Relaxed point defects in ScVO4 (I41/a)

Each is one defect in a periodic cell, named by the atoms that it adds and removes. Nearby atoms may have rearranged, and its site needn't be the most stable one. Unless it was free, the lattice is the bulk crystal's, which may come from another functional.

Ti in place of one V atom (O128Sc32TiV31, charge -1), relaxed in r2SCAN:
192
Lattice="9.7023 9.7023 0 -9.7023 9.7023 0 0 9.7023 10.6206" pbc="T T T"
O -1.158 2.842 0.446
O -3.69 4.429 0.447
O -6.013 7.699 0.446
O -1.166 7.694 0.442
O 3.689 7.7 0.444
O -8.545 9.286 0.447
O 1.142 9.272 0.447
O -1.143 12.559 0.447
O -3.69 14.131 0.444
O 1.165 14.136 0.443
O 1.159 4.422 0.459
O -3.705 9.276 0.459
O 5.998 9.282 0.453
O -5.999 12.549 0.451
O 3.704 12.555 0.458
O -1.159 17.409 0.458
Sc 0 1.213 1.328
V -2.423 3.637 1.328
Sc -4.852 6.063 1.328
Sc 0.002 6.06 1.327
Sc 4.851 6.064 1.328
V -2.425 8.492 1.326
V 2.414 8.486 1.32
V 7.273 8.5 1.334
Sc -4.848 10.917 1.33
Sc 0 10.915 1.329
Sc 4.847 10.914 1.33
V -7.274 13.329 1.334
V -2.415 13.343 1.32
V 2.424 13.336 1.326
Sc -0.002 15.769 1.326
V 2.421 18.192 1.328
O -1.64 4.916 2.196
O -3.216 7.225 2.209
O 1.634 7.212 2.204
O -6.483 9.749 2.212
O -1.63 9.756 2.209
O 3.208 9.756 2.196
O -8.058 12.058 2.21
O -3.209 12.073 2.197
O 1.63 12.073 2.21
O 6.481 12.081 2.213
O -6.487 14.604 2.21
O -1.635 14.618 2.203
O 3.216 14.604 2.208
O -3.216 16.928 2.211
O 1.639 16.913 2.197
O -1.645 19.474 2.209
O 0.792 4.881 3.118
O -0.786 7.223 3.1
O 4.061 7.22 3.102
O -4.045 9.766 3.094
O 0.792 9.756 3.101
O 5.633 9.761 3.106
O -5.632 12.072 3.108
O -0.791 12.077 3.102
O 4.047 12.066 3.095
O 8.915 12.091 3.085
O -4.06 14.614 3.101
O 0.787 14.61 3.098
O 5.638 14.618 3.095
O -0.792 16.95 3.117
O 4.065 16.917 3.096
O 0.788 19.443 3.084
Sc -2.427 6.071 3.979
V -4.829 8.484 3.962
V -0.001 8.491 3.983
V 4.851 8.491 3.983
Sc -2.424 10.921 3.981
Sc 2.425 10.911 3.982
V -4.85 13.343 3.983
V 0.002 13.343 3.983
V 4.83 13.349 3.962
Sc -7.276 15.759 3.985
Sc -2.426 15.776 3.985
Sc 2.428 15.762 3.979
V 0.013 18.202 4.01
Sc -2.416 20.648 4.022
Sc 2.415 20.59 4.024
V -0.013 23.034 4.012
O 8.42 14.174 4.849
O 1.282 17.361 4.847
O 1.268 7.697 4.859
O -1.265 9.288 4.861
O 3.574 9.277 4.86
O 1.266 12.543 4.86
O -3.573 12.555 4.858
O 6.073 12.561 4.857
O -6.119 14.132 4.86
O -1.266 14.135 4.86
O 3.569 14.127 4.859
O -3.584 17.402 4.859
O 6.134 17.408 4.859
O -1.249 19.012 4.889
O 3.629 18.974 4.857
O 1.248 22.224 4.89
O 1.343 19.768 5.714
O -1.344 21.47 5.713
O -1.27 6.876 5.756
O -3.571 10.129 5.76
O 1.265 10.121 5.757
O -6.097 11.713 5.764
O -1.265 11.71 5.758
O 3.57 11.702 5.761
O -8.443 14.975 5.754
O -3.576 14.976 5.758
O 1.27 14.957 5.755
O 6.111 14.986 5.75
O 3.591 16.548 5.751
O -6.127 16.557 5.759
O -1.261 16.559 5.754
O -3.606 19.821 5.763
V -0.004 6.074 6.632
Sc -2.428 8.492 6.64
Sc 2.423 8.487 6.637
V -4.84 10.917 6.644
V -0.001 10.914 6.638
V 4.839 10.912 6.643
Sc -2.423 13.342 6.637
Sc 2.427 13.339 6.64
Sc 7.285 13.324 6.607
V -4.852 15.765 6.634
V 0.002 15.755 6.631
V 4.85 15.766 6.641
Sc 2.417 18.21 6.607
Ti -0.002 20.618 6.637
Sc -2.409 18.201 6.668
Sc 2.407 23.034 6.669
O -0.794 9.651 7.519
O -4.04 12.184 7.521
O 0.794 12.179 7.518
O -5.633 14.505 7.525
O -0.786 14.486 7.516
O 4.061 14.491 7.517
O -8.917 17.046 7.515
O -4.071 17.025 7.524
O 0.796 17.012 7.511
O 5.64 17.041 7.517
O -5.662 19.347 7.521
O 4.059 19.357 7.522
O -4.06 21.876 7.521
O -0.797 24.222 7.513
O -0.852 19.276 7.563
O 0.851 21.959 7.564
O 1.628 9.651 8.417
O -1.627 12.182 8.416
O 3.219 12.184 8.417
O -3.21 14.486 8.418
O 1.64 14.49 8.418
O 6.487 14.5 8.417
O -6.493 17.048 8.417
O -1.646 16.99 8.419
O 3.215 17.035 8.417
O 8.064 17.045 8.417
O -3.258 19.335 8.428
O 1.606 19.369 8.387
O 6.485 19.352 8.418
O -1.607 21.867 8.387
O 3.258 21.899 8.428
O 1.645 24.245 8.42
V -2.424 10.918 9.295
V 2.427 10.916 9.294
Sc -4.846 13.342 9.296
Sc 0.006 13.341 9.294
V -2.432 15.746 9.316
V -7.27 15.787 9.315
V 2.428 15.768 9.295
V 7.277 15.769 9.295
Sc -4.857 18.19 9.296
Sc -0.031 18.202 9.254
Sc 4.843 18.193 9.29
Sc 9.698 18.194 9.294
V -2.415 20.605 9.265
V 2.414 20.631 9.265
Sc -4.842 23.044 9.29
Sc 0.03 23.033 9.255
O 1.161 11.708 10.176
O -1.149 14.962 10.181
O 3.698 14.976 10.174
O 1.156 16.549 10.17
O -3.702 16.554 10.181
O 6.005 16.558 10.176
O -6.008 19.831 10.177
O -1.176 19.829 10.193
O 3.667 19.826 10.157
O 8.543 19.826 10.175
O -3.667 21.409 10.158
O 1.175 21.406 10.194
O 6.009 21.405 10.178
O -1.155 24.687 10.169
O 3.702 24.681 10.18
O 1.149 26.273 10.182

Ti in place of one V atom (O128Sc32TiV31, atomic moments summing to 0.9 μB), relaxed in r2SCAN:
192
Lattice="9.7023 9.7023 0 -9.7023 9.7023 0 0 9.7023 10.6206" pbc="T T T"
O -1.159 2.837 0.447
O -3.68 4.432 0.44
O -6.024 7.696 0.438
O -1.171 7.69 0.44
O 3.688 7.699 0.438
O -8.545 9.292 0.449
O -3.701 9.282 0.449
O 1.145 9.269 0.436
O 3.699 12.548 0.447
O -5.996 12.551 0.448
O -1.145 12.562 0.435
O -3.688 14.131 0.44
O 1.169 14.141 0.442
O 1.163 4.42 0.456
O 5.994 9.281 0.45
O -1.165 17.411 0.454
V -2.42 3.637 1.33
Sc 0.003 6.057 1.33
Sc 4.851 6.065 1.328
V -2.428 8.495 1.326
V 2.417 8.487 1.318
V 7.27 8.501 1.335
Sc -4.851 10.917 1.334
Sc 0 10.915 1.33
Sc 4.849 10.914 1.334
V -7.272 13.33 1.335
V -2.417 13.344 1.318
V 2.426 13.335 1.326
Sc -0.005 15.775 1.329
Sc 4.85 15.766 1.329
V 2.418 18.193 1.33
Sc -0.001 20.618 1.334
O -1.636 4.915 2.204
O -3.218 7.234 2.216
O 1.636 7.214 2.205
O -6.481 9.747 2.216
O -1.625 9.757 2.205
O 3.207 9.757 2.194
O -8.052 12.061 2.219
O -3.207 12.074 2.194
O 1.625 12.074 2.206
O 6.48 12.084 2.217
O -6.486 14.606 2.21
O -1.635 14.618 2.204
O 3.219 14.596 2.215
O -3.216 16.928 2.21
O 1.636 16.917 2.205
O -1.65 19.473 2.218
O 0.792 4.881 3.119
O -0.785 7.221 3.102
O 4.061 7.224 3.099
O -4.042 9.768 3.091
O 0.793 9.757 3.097
O 5.634 9.761 3.104
O -5.632 12.074 3.106
O -0.793 12.077 3.099
O 4.043 12.063 3.091
O 8.915 12.09 3.089
O -4.059 14.611 3.098
O 0.787 14.612 3.1
O 5.64 14.621 3.096
O 4.063 16.915 3.096
O -0.791 16.954 3.118
O 0.787 19.448 3.089
Sc -2.427 6.073 3.978
Sc 2.427 6.063 3.978
V -4.826 8.484 3.959
V 0.001 8.493 3.982
V 4.851 8.493 3.983
Sc -2.421 10.921 3.979
Sc 2.423 10.912 3.98
V -4.847 13.343 3.983
V 0.002 13.343 3.982
V 4.827 13.349 3.957
Sc -2.424 15.771 3.979
Sc 2.43 15.76 3.977
V 0.013 18.203 4.011
Sc -2.414 20.647 4.015
Sc 2.416 20.592 4.016
V -0.012 23.037 4.012
O 1.268 7.702 4.86
O -1.262 9.287 4.863
O 3.576 9.28 4.86
O 1.265 12.547 4.861
O -3.572 12.554 4.858
O 6.066 12.561 4.86
O -6.119 14.139 4.856
O -1.264 14.133 4.863
O 3.569 14.123 4.861
O 8.423 14.171 4.854
O -3.58 17.398 4.854
O 1.282 17.366 4.852
O 6.135 17.412 4.859
O -1.241 19.012 4.904
O 3.638 18.976 4.863
O 1.243 22.226 4.903
O 1.345 19.777 5.718
O -1.347 21.458 5.718
O -1.264 6.866 5.762
O -3.567 10.131 5.762
O 1.264 10.123 5.755
O -6.1 11.715 5.753
O -1.264 11.708 5.758
O 3.566 11.7 5.765
O -8.44 14.98 5.754
O -3.574 14.974 5.753
O 1.263 14.965 5.76
O 6.115 14.989 5.753
O 3.588 16.544 5.754
O -6.129 16.56 5.755
O -1.263 16.554 5.755
O -3.603 19.818 5.751
V 0.004 6.076 6.638
Sc -2.424 8.494 6.639
Sc 2.424 8.495 6.633
V -4.845 10.913 6.633
V 0 10.915 6.638
V 4.844 10.915 6.634
Sc -2.425 13.335 6.633
Sc 2.424 13.337 6.638
Sc 7.285 13.326 6.601
Sc -7.275 13.352 6.64
V -4.852 15.765 6.622
V -0.005 15.754 6.638
V 4.851 15.766 6.641
Sc -2.43 18.179 6.641
Sc 2.418 18.207 6.6
Ti -0.003 20.616 6.624
O -0.792 9.651 7.522
O -4.056 12.178 7.523
O 0.793 12.18 7.52
O -5.627 14.503 7.518
O -0.785 14.479 7.514
O 4.064 14.492 7.521
O -4.078 17.027 7.517
O 0.786 17.028 7.521
O 5.639 17.041 7.521
O -8.917 17.054 7.512
O -5.646 19.353 7.524
O 4.05 19.359 7.519
O -4.049 21.873 7.519
O -0.787 24.206 7.521
O -0.857 19.263 7.561
O 0.855 21.969 7.561
O 1.634 9.656 8.413
O -1.633 12.178 8.412
O 3.219 12.187 8.413
O -3.207 14.483 8.417
O 1.637 14.499 8.411
O 6.497 14.49 8.413
O -6.497 17.049 8.417
O -1.651 16.977 8.412
O 3.205 17.047 8.412
O 8.068 17.037 8.41
O -3.232 19.335 8.408
O 6.486 19.349 8.414
O 1.58 19.381 8.37
O -1.58 21.854 8.368
O 3.232 21.899 8.409
O 1.648 24.257 8.41
Sc -0.003 8.497 9.297
V 2.429 10.919 9.294
Sc -4.842 13.346 9.3
Sc 0.006 13.336 9.296
V -2.434 15.741 9.323
V -7.269 15.791 9.32
V 2.427 15.771 9.294
V 7.278 15.767 9.293
Sc -4.86 18.187 9.301
Sc -0.031 18.184 9.28
Sc 4.846 18.193 9.29
V -2.411 20.61 9.262
V 2.411 20.626 9.264
V 7.276 20.618 9.295
Sc -4.844 23.045 9.289
Sc 0.031 23.05 9.279
O 1.164 11.71 10.179
O -1.145 14.958 10.184
O 3.698 14.979 10.17
O 1.156 16.548 10.175
O -3.706 16.558 10.182
O 6.008 16.558 10.172
O -6.003 19.834 10.174
O -1.169 19.829 10.181
O 3.659 19.826 10.151
O 8.541 19.826 10.177
O -3.658 21.41 10.152
O 1.17 21.408 10.184
O 6.005 21.404 10.177
O -1.153 24.69 10.173
O 3.706 24.678 10.179
O 1.146 26.278 10.185

Ba in place of one Sc atom (BaO64Sc15V16, charge +1), loosely relaxed in r2SCAN:
96
Lattice="-9.7023 0 0 0 -9.7023 0 -4.8512 -4.8512 10.6206" pbc="T T T"
O -8.304 -0.62 0.054
O -1.308 -6.67 0.2
O -6.095 -6.854 0.449
O -5.887 -2.019 0.428
O -3.77 -5.31 0.5
O -1.018 -1.842 0.527
O -3.741 -0.423 0.516
O -8.564 -5.395 0.638
V -7.19 -1.189 1.207
Ba -9.794 -8.669 1.265
Sc -4.886 -8.493 1.302
V -2.408 -6.028 1.318
Sc -9.67 -3.559 1.35
Sc -4.792 -3.63 1.271
V -2.483 -1.293 1.332
V -7.187 -5.976 1.435
O -6.667 -9.476 2.083
O -1.569 -4.769 2.149
O -6.447 -4.621 2.153
O -3.195 -2.612 2.179
O -8.041 -2.344 2.153
O -2.875 -7.387 2.307
O -1.939 -9.903 2.506
O -8.153 -7.099 2.623
O -9.56 -6.812 2.902
O -5.713 -7.195 2.963
O -4.051 -4.853 3.087
O -5.593 -2.328 3.051
O -4.302 -9.536 3.184
O -8.785 -4.487 3.243
O -10.464 -2.493 3.171
O -8.92 -9.724 3.399
Sc -2.446 -3.644 3.916
Sc -7.141 -3.445 3.946
V -4.904 -6.04 3.992
V -4.864 -10.882 4.092
Sc -2.58 -8.62 4.118
Sc -7.317 -8.539 4.129
V -9.731 -10.996 4.175
V -9.42 -5.634 4.347
O -11.043 -5.359 4.739
O -3.485 -11.687 4.78
O -6.212 -5.242 4.778
O -6.211 -10.132 4.934
O -3.703 -6.937 4.894
O -8.407 -11.791 4.985
O -10.982 -10.138 5.041
O -8.452 -6.912 5.094
O -3.605 -4.455 5.648
O -11.039 -7.718 5.716
O -6.13 -7.675 5.727
O -10.914 -2.902 5.738
O -6.01 -2.824 5.669
O -3.679 -9.391 5.761
O -8.622 -4.541 5.765
O -8.434 -9.313 5.889
V -9.754 -8.484 6.64
V -4.907 -8.501 6.618
Sc -12.207 -6.124 6.595
V -4.82 -3.681 6.603
Sc -12.117 -10.948 6.67
Sc -7.271 -10.944 6.672
Sc -7.331 -6.101 6.692
V -9.784 -3.633 6.788
O -4.036 -12.076 7.427
O -5.684 -4.966 7.382
O -5.683 -9.719 7.55
O -4.056 -7.312 7.529
O -10.632 -4.964 7.49
O -8.826 -12.12 7.611
O -10.509 -9.714 7.589
O -8.963 -7.292 7.612
O -13.031 -4.89 8.217
O -11.207 -12.176 8.268
O -6.424 -12.099 8.283
O -8.247 -4.884 8.299
O -12.906 -9.871 8.414
O -11.39 -7.199 8.406
O -6.503 -7.201 8.356
O -8.05 -9.835 8.504
V -12.102 -13.424 9.139
V -7.409 -13.287 9.123
Sc -4.862 -10.924 9.216
V -12.106 -8.549 9.233
Sc -4.87 -6.119 9.175
Sc -9.699 -10.915 9.323
V -7.255 -8.499 9.262
Sc -9.723 -6.105 9.294
O -6.212 -4.53 9.848
O -13.273 -12.503 9.936
O -10.827 -14.123 10.099
O -5.95 -9.136 10.15
O -8.58 -12.566 10.194
O -10.864 -9.297 10.174
O -13.37 -7.891 10.162
O -8.429 -7.667 10.217

Ba in place of one Sc atom (BaO128Sc31V32, charge -1), loosely relaxed in r2SCAN:
192
Lattice="9.7023 9.7023 0 -9.7023 9.7023 0 0 9.7023 10.6206" pbc="T T T"
O -1.38 3.052 0.211
O -8.322 9.077 0.213
O -3.782 4.43 0.439
O -5.919 7.697 0.441
O -3.676 9.291 0.429
O 3.676 12.537 0.427
O 1.082 4.37 0.503
O -1.142 7.726 0.47
O 3.688 7.68 0.454
O 1.142 9.272 0.453
O 5.97 9.266 0.496
O -5.97 12.562 0.493
O -1.144 12.557 0.451
O -3.691 14.148 0.455
O 1.14 14.103 0.471
O -1.081 17.46 0.503
V 2.469 3.706 1.341
Sc -4.851 6.064 1.315
Sc -0.005 6.06 1.34
V -7.208 8.444 1.318
V -2.429 8.494 1.331
V 2.418 8.485 1.325
Sc -4.855 10.92 1.317
Sc 0 10.915 1.329
Sc 4.857 10.909 1.316
V -2.421 13.342 1.325
V 2.429 13.333 1.329
V 7.209 13.386 1.316
Sc -4.852 15.765 1.342
Sc 0.004 15.769 1.34
V -2.469 18.121 1.344
Ba -0.002 20.62 1.34
O -1.646 4.948 2.163
O -3.233 7.225 2.203
O 1.624 7.239 2.228
O -6.544 9.833 2.154
O -1.643 9.771 2.204
O 3.19 9.771 2.186
O 6.546 11.997 2.152
O -3.188 12.055 2.186
O 1.645 12.057 2.205
O -1.625 14.589 2.227
O 3.233 14.603 2.201
O -6.485 14.697 2.217
O -3.219 16.833 2.218
O 1.647 16.882 2.164
O -7.866 12.296 2.447
O -1.836 19.235 2.448
O -0.807 7.233 3.102
O 4.062 7.253 3.113
O -4.074 9.735 3.076
O 0.781 9.757 3.093
O -0.778 12.076 3.094
O 4.078 12.097 3.076
O -4.064 14.577 3.111
O 0.809 14.6 3.099
O 5.67 14.59 3.078
O 4.033 16.947 3.08
O 0.758 4.964 3.167
O 5.524 9.797 3.181
O -5.524 12.034 3.18
O -0.758 16.869 3.168
O 8.833 12.228 3.33
O 0.87 19.307 3.328
Sc -2.422 6.072 3.976
V -4.852 8.486 3.977
V -0.01 8.497 3.979
Sc -2.424 10.922 3.959
Sc 2.428 10.91 3.96
V -4.82 13.335 4.044
V 0.013 13.338 3.978
V 4.855 13.349 3.976
Sc -7.274 15.776 3.994
Sc -2.429 15.757 3.994
Sc 2.425 15.761 3.974
V -4.884 18.198 4.045
V -0.039 18.121 4.131
Sc -2.47 20.617 4.061
Sc 2.47 20.619 4.062
V 0.04 23.118 4.132
O -1.302 9.278 4.821
O 1.305 12.555 4.818
O 1.242 7.68 4.873
O 3.507 9.268 4.89
O -3.506 12.563 4.886
O 6.129 12.566 4.851
O -6.129 14.122 4.881
O 3.592 14.149 4.851
O -1.24 14.153 4.872
O -3.574 17.412 4.881
O 6.112 17.385 4.851
O 3.576 18.969 4.853
O 8.451 14.231 4.978
O 1.251 17.303 4.978
O -1.267 19.032 4.988
O 1.269 22.205 4.987
O -3.611 10.114 5.711
O 1.234 10.132 5.699
O -1.235 11.699 5.699
O 3.612 11.716 5.713
O -8.444 14.937 5.746
O -3.591 14.974 5.749
O 6.107 14.973 5.748
O -1.259 16.598 5.747
O -1.291 6.896 5.769
O -6.061 11.7 5.781
O 1.293 14.936 5.767
O -6.112 16.558 5.751
O 3.594 16.559 5.75
O -3.642 19.835 5.783
O 1.306 19.803 5.841
O -1.307 21.432 5.841
Sc -2.447 8.49 6.616
Sc 2.402 8.486 6.617
V -0.001 10.915 6.618
Sc -2.4 13.345 6.614
Sc 2.447 13.34 6.615
V 9.671 15.741 6.602
V -4.853 15.764 6.638
V 0.033 15.794 6.599
V 4.85 15.765 6.637
V 4.825 10.95 6.678
Sc 7.278 13.364 6.661
Sc -2.432 18.219 6.661
Sc 2.424 18.169 6.66
V -0.002 20.616 6.657
V 4.877 20.582 6.674
Sc 2.43 23.015 6.66
O -0.813 9.61 7.437
O 0.813 12.221 7.434
O -4.02 12.169 7.53
O -5.644 14.504 7.527
O 4.059 14.509 7.527
O -0.784 14.558 7.494
O -8.916 16.976 7.496
O -4.061 17.026 7.525
O 5.643 17.019 7.526
O 4.019 19.324 7.508
O -5.681 19.362 7.533
O -4.02 21.913 7.509
O 0.799 17.007 7.564
O -0.784 19.383 7.579
O 0.782 21.85 7.577
O -0.799 24.229 7.564
O 1.588 9.647 8.292
O -1.587 12.183 8.29
O 3.316 12.167 8.298
O 6.387 19.362 8.298
O -3.208 14.487 8.394
O 1.651 14.491 8.426
O 6.471 14.507 8.426
O -6.496 17.043 8.396
O 3.232 17.026 8.425
O 8.053 17.044 8.425
O -1.65 17.112 8.388
O -3.236 19.377 8.407
O 3.237 21.857 8.405
O 1.647 24.121 8.388
O 1.64 19.315 8.46
O -1.641 21.921 8.458
V 2.5 10.876 9.146
V -2.499 10.952 9.142
Sc 0.001 8.444 9.215
Sc 0 13.388 9.214
V -7.284 15.733 9.231
V -2.421 15.797 9.229
Sc -4.859 13.344 9.283
V 2.432 15.766 9.302
V 7.272 15.77 9.301
Sc -4.842 18.188 9.283
Sc -0.007 18.192 9.318
Sc 4.844 18.192 9.302
V -2.42 20.63 9.301
V 2.422 20.607 9.302
Sc -4.844 23.042 9.302
Sc 0.005 23.042 9.318
O 1.311 11.785 9.948
O 8.391 19.748 9.947
O -1.12 15.095 10.094
O -5.953 19.859 10.111
O 5.955 21.373 10.108
O 1.118 26.14 10.096
O 3.674 14.948 10.197
O 1.18 16.543 10.202
O -3.663 16.554 10.164
O 6.03 16.584 10.198
O -1.159 19.838 10.184
O 3.687 19.807 10.178
O -3.685 21.427 10.178
O 1.16 21.398 10.185
O -1.181 24.693 10.202
O 3.661 24.679 10.164

Ba in place of one Sc atom (BaO128Sc31V32, atomic moments summing to 0.9 μB), loosely relaxed in r2SCAN:
192
Lattice="9.7023 9.7023 0 -9.7023 9.7023 0 0 9.7023 10.6206" pbc="T T T"
O -1.379 3.248 0.171
O -8.372 9.111 0.235
O -1.181 7.641 0.428
O -5.962 7.719 0.438
O 3.658 7.677 0.443
O -3.695 9.282 0.436
O 3.691 12.547 0.428
O -1.133 12.551 0.448
O -3.672 14.143 0.449
O 1.114 4.36 0.5
O -3.809 4.484 0.465
O 1.133 9.251 0.458
O 5.955 9.271 0.489
O -5.95 12.563 0.487
O 1.147 14.111 0.467
O -1.096 17.478 0.492
Ba -0.048 1.299 1.313
V -7.246 8.47 1.323
V -2.435 8.485 1.312
V 2.419 8.49 1.34
Sc -4.852 10.927 1.324
Sc 0.003 10.914 1.329
Sc 4.857 10.908 1.304
V -2.405 13.344 1.325
V 2.43 13.337 1.325
V -7.208 13.405 1.346
Sc -4.84 15.768 1.345
Sc -0.002 15.78 1.339
Sc 4.789 15.801 1.34
V -2.474 18.141 1.34
Sc 0.035 6.057 1.385
V 7.164 13.475 1.365
O 6.606 12.014 2.113
O -1.645 4.978 2.224
O -3.242 7.239 2.205
O 1.634 7.234 2.241
O -1.635 9.742 2.19
O -6.538 9.835 2.162
O 3.199 9.785 2.18
O -3.177 12.057 2.183
O 1.656 12.06 2.2
O -1.62 14.597 2.227
O 3.226 14.601 2.213
O -6.47 14.7 2.223
O -3.212 16.852 2.222
O 1.642 16.888 2.169
O -7.846 12.282 2.44
O -1.837 19.266 2.432
O -0.802 7.239 3.104
O 4.068 7.263 3.102
O -4.073 9.75 3.084
O 0.792 9.754 3.092
O -0.773 12.074 3.089
O 4.113 12.098 3.066
O -4.053 14.594 3.113
O 0.808 14.601 3.093
O 5.69 14.565 3.055
O 4.035 16.937 3.086
O 0.776 4.953 3.172
O 5.531 9.814 3.178
O -5.508 12.043 3.18
O -0.763 16.884 3.162
O 0.858 19.323 3.295
O 8.846 12.243 3.365
Sc -2.422 6.091 4.003
V -4.858 8.495 3.971
V -0.008 8.502 3.985
Sc -2.422 10.929 3.957
Sc 2.438 10.911 3.956
V -4.803 13.343 4.043
V 0.022 13.335 3.974
V 4.869 13.347 3.983
Sc -7.258 15.774 4.001
Sc -2.423 15.767 3.996
Sc 2.417 15.762 3.979
V -4.88 18.209 4.036
V -0.037 18.134 4.117
Sc -2.452 20.612 4.077
Sc 2.473 20.62 4.056
V 0.06 23.126 4.163
O -1.303 9.287 4.82
O 1.321 12.556 4.808
O 6.158 12.569 4.839
O 3.605 14.149 4.849
O 3.564 18.96 4.847
O 1.23 7.672 4.884
O 3.504 9.266 4.878
O -3.483 12.576 4.878
O -6.105 14.128 4.893
O -1.216 14.163 4.877
O -3.583 17.416 4.886
O 6.097 17.398 4.86
O 8.472 14.25 5.005
O 1.245 17.308 4.964
O -1.276 19.03 4.978
O 1.298 22.201 4.992
O -3.614 10.131 5.72
O 1.234 10.128 5.696
O -1.218 11.708 5.691
O 3.635 11.715 5.703
O -8.433 14.928 5.749
O 6.114 14.976 5.738
O -6.118 16.562 5.749
O -1.308 6.906 5.776
O -6.038 11.695 5.787
O 1.309 14.941 5.76
O -3.565 14.979 5.77
O -1.269 16.602 5.751
O 3.582 16.552 5.759
O -3.64 19.839 5.789
O 1.291 19.796 5.831
O -1.285 21.431 5.856
Sc 2.391 8.481 6.614
V 0.003 10.912 6.614
Sc -2.374 13.346 6.606
Sc 2.474 13.349 6.597
V 9.669 15.74 6.588
V -4.849 15.771 6.626
V 0.033 15.79 6.582
V 4.853 15.766 6.629
Sc 7.244 18.195 6.619
V 4.83 10.954 6.69
Sc -2.437 18.217 6.652
Sc 2.42 18.165 6.655
V 0.005 20.607 6.68
V 4.886 20.586 6.7
Sc 2.446 23.018 6.661
Sc -2.411 23.075 6.664
O -0.829 9.623 7.439
O 0.848 12.215 7.418
O -3.986 12.18 7.545
O -5.607 14.51 7.536
O 4.088 14.502 7.52
O -0.756 14.554 7.498
O -8.934 16.972 7.497
O -4.059 17.015 7.54
O 5.629 17.021 7.529
O 4.01 19.318 7.508
O -5.695 19.361 7.531
O -4.004 21.919 7.506
O 0.778 17.006 7.553
O -0.796 19.359 7.581
O 0.804 21.844 7.584
O -0.777 24.232 7.57
O 1.574 9.642 8.289
O -1.553 12.199 8.277
O 3.337 12.162 8.284
O 6.364 19.368 8.293
O 1.694 14.488 8.409
O 6.493 14.51 8.427
O -6.51 17.048 8.396
O -1.654 17.043 8.411
O 3.208 17.024 8.435
O 8.035 17.057 8.436
O -3.243 19.37 8.404
O 3.257 21.856 8.397
O 1.669 24.124 8.401
O -3.176 14.492 8.457
O 1.628 19.312 8.458
O -1.623 21.906 8.46
V 2.503 10.875 9.12
V -2.516 10.979 9.099
Sc 0.082 13.358 9.146
Sc -0.015 8.459 9.222
V -7.293 15.747 9.246
V -2.463 15.811 9.289
V 2.435 15.761 9.321
Sc -4.881 18.212 9.275
Sc -0.001 18.187 9.326
Sc 4.837 18.189 9.3
V -2.414 20.618 9.298
V 2.424 20.607 9.287
Sc -4.826 23.043 9.297
Sc 0.012 23.048 9.32
Sc 4.822 23.048 9.295
V -2.43 25.479 9.315
O 1.319 11.785 9.931
O 8.364 19.801 9.941
O -5.974 19.862 10.11
O 5.988 21.412 10.116
O 1.106 26.158 10.105
O -1.123 14.992 10.193
O 3.69 14.951 10.2
O 1.136 16.509 10.194
O -3.714 16.572 10.165
O 6.015 16.582 10.205
O -1.17 19.805 10.198
O 3.684 19.816 10.173
O -3.677 21.413 10.171
O 1.173 21.393 10.187
O -1.172 24.7 10.206
O 3.659 24.694 10.176

Cu in place of one Sc atom (CuO64Sc15V16, atomic moments summing to 1.9 μB), relaxed in r2SCAN:
96
Lattice="-9.7023 0 0 0 -9.7023 0 -4.8512 -4.8512 10.6206" pbc="T T T"
O -5.979 -6.839 0.449
O -3.646 -5.278 0.43
O -8.519 -5.247 0.443
O -6.047 -1.999 0.428
O -3.741 -0.436 0.447
O -1.098 -6.907 0.464
O -1.174 -2.009 0.454
O -8.681 -0.309 0.545
Sc -4.855 -8.495 1.307
V -7.281 -6.098 1.31
V -2.376 -6.109 1.297
Sc -9.696 -3.639 1.318
Sc -4.844 -3.645 1.301
V -7.337 -1.175 1.281
V -2.437 -1.19 1.303
Cu -9.669 -8.558 1.734
O -6.51 -9.674 2.206
O -1.608 -9.635 2.203
O -8.09 -7.374 2.205
O -3.215 -7.339 2.202
O -6.489 -4.827 2.192
O -1.614 -4.828 2.201
O -8.061 -2.455 2.201
O -3.195 -2.475 2.189
O -4.041 -9.666 3.075
O -10.492 -7.369 3.108
O -5.665 -7.35 3.085
O -8.895 -4.79 3.096
O -4.068 -4.792 3.091
O -10.487 -2.508 3.112
O -5.615 -2.508 3.104
O -8.916 -9.656 3.175
V -9.729 -10.968 4.03
V -4.829 -10.937 3.97
Sc -7.251 -8.498 4.007
Sc -2.457 -8.485 3.987
V -9.697 -6.052 3.965
V -4.874 -6.062 3.952
Sc -2.434 -3.663 3.956
Sc -7.261 -3.631 3.96
O -8.381 -11.682 4.84
O -3.545 -11.705 4.842
O -10.99 -5.299 4.823
O -6.139 -5.279 4.838
O -10.98 -10.12 4.877
O -6.082 -10.123 4.858
O -3.624 -6.85 4.856
O -8.452 -6.847 4.863
O -10.998 -7.698 5.748
O -8.472 -4.412 5.74
O -10.879 -2.83 5.72
O -6.081 -2.844 5.744
O -8.411 -9.272 5.758
O -3.569 -9.276 5.754
O -6.145 -7.697 5.76
O -3.583 -4.421 5.757
Sc -12.097 -10.905 6.643
Sc -7.234 -10.898 6.65
V -9.706 -8.483 6.61
V -4.852 -8.482 6.62
Sc -12.165 -6.076 6.646
Sc -7.304 -6.062 6.644
V -9.688 -3.635 6.688
V -4.84 -3.632 6.653
O -8.833 -12.054 7.514
O -4.011 -12.063 7.506
O -10.463 -9.75 7.504
O -5.609 -9.745 7.52
O -8.944 -7.218 7.505
O -4.097 -7.217 7.515
O -10.573 -4.906 7.504
O -5.688 -4.896 7.498
O -11.236 -12.074 8.335
O -8.172 -4.884 8.329
O -6.432 -12.046 8.396
O -12.889 -9.726 8.439
O -8.034 -9.737 8.413
O -11.364 -7.228 8.41
O -6.518 -7.206 8.431
O -12.978 -4.919 8.414
V -12.107 -13.325 9.208
V -7.312 -13.329 9.205
Sc -9.664 -10.899 9.285
Sc -4.826 -10.937 9.309
V -12.127 -8.466 9.337
V -7.267 -8.486 9.321
Sc -9.735 -6.062 9.287
Sc -4.893 -6.015 9.311
O -6.164 -14.19 10.083
O -13.262 -12.474 10.086
O -10.901 -14.132 10.172
O -8.544 -12.556 10.158
O -10.827 -9.27 10.166
O -5.979 -9.286 10.182
O -8.56 -7.695 10.172
O -13.391 -7.615 10.211
